Relaxed crystal structures

Mg2AsI (R-3m), relaxed in r2SCAN+rVV10:
{"group": "R-3m", "cell": {"a": 4.076, "c": 20.616}, "sites": [["Mg", "6c", 0, 0, 0.2743], ["As", "3a", 0, 0, 0], ["I", "3b", 0, 0, 0.5]]}

Mg2AsI (P-3m1), relaxed in r2SCAN+rVV10:
{"group": "P-3m1", "cell": {"a": 4.218, "c": 13.562}, "sites": [["Mg", "2d", "1/3", "2/3", 0.0697], ["Mg", "2c", 0, 0, 0.2487], ["As", "2d", "1/3", "2/3", 0.8667], ["I", "2d", "1/3", "2/3", 0.3707]]}

Mg2PBr (R-3m), relaxed in r2SCAN:
{"group": "R-3m", "cell": {"a": 4.067, "c": 38.858}, "sites": [["Mg", "6c", 0, 0, 0.6908], ["Mg", "6c", 0, 0, 0.0852], ["P", "6c", 0, 0, 0.6215], ["Br", "6c", 0, 0, 0.7886]]}

Mg2AsI (R-3m), relaxed in r2SCAN:
{"group": "R-3m", "cell": {"a": 4.235, "c": 41.75}, "sites": [["Mg", "6c", 0, 0, 0.6894], ["Mg", "6c", 0, 0, 0.081], ["As", "6c", 0, 0, 0.6234], ["I", "6c", 0, 0, 0.7874]]}

Mg2AsI (P63mc), relaxed in r2SCAN:
{"group": "P6_3mc", "cell": {"a": 4.236, "c": 27.812}, "sites": [["Mg", "2a", 0, 0, 0.2159], ["Mg", "2b", "1/3", "2/3", 0.1285], ["Mg", "2b", "1/3", "2/3", 0.3716], ["Mg", "2b", "1/3", "2/3", 0.7842], ["As", "2a", 0, 0, 0.315], ["As", "2b", "1/3", "2/3", 0.6851], ["I", "2a", 0, 0, 0.0689], ["I", "2b", "1/3", "2/3", 0.9312]]}

Mg2NCl (R-3m), relaxed in PBE:
{"group": "R-3m", "cell": {"a": 3.319, "c": 18.022}, "sites": [["Mg", "6c", 0, 0, 0.2772], ["N", "3a", 0, 0, 0], ["Cl", "3b", 0, 0, 0.5]]}

Mg2AsI (R-3m), relaxed in r2SCAN+rVV10:
{"group": "R-3m", "cell": {"a": 4.218, "c": 40.757}, "sites": [["Mg", "6c", 0, 0, 0.6899], ["Mg", "6c", 0, 0, 0.0827], ["As", "6c", 0, 0, 0.6223], ["I", "6c", 0, 0, 0.79]]}
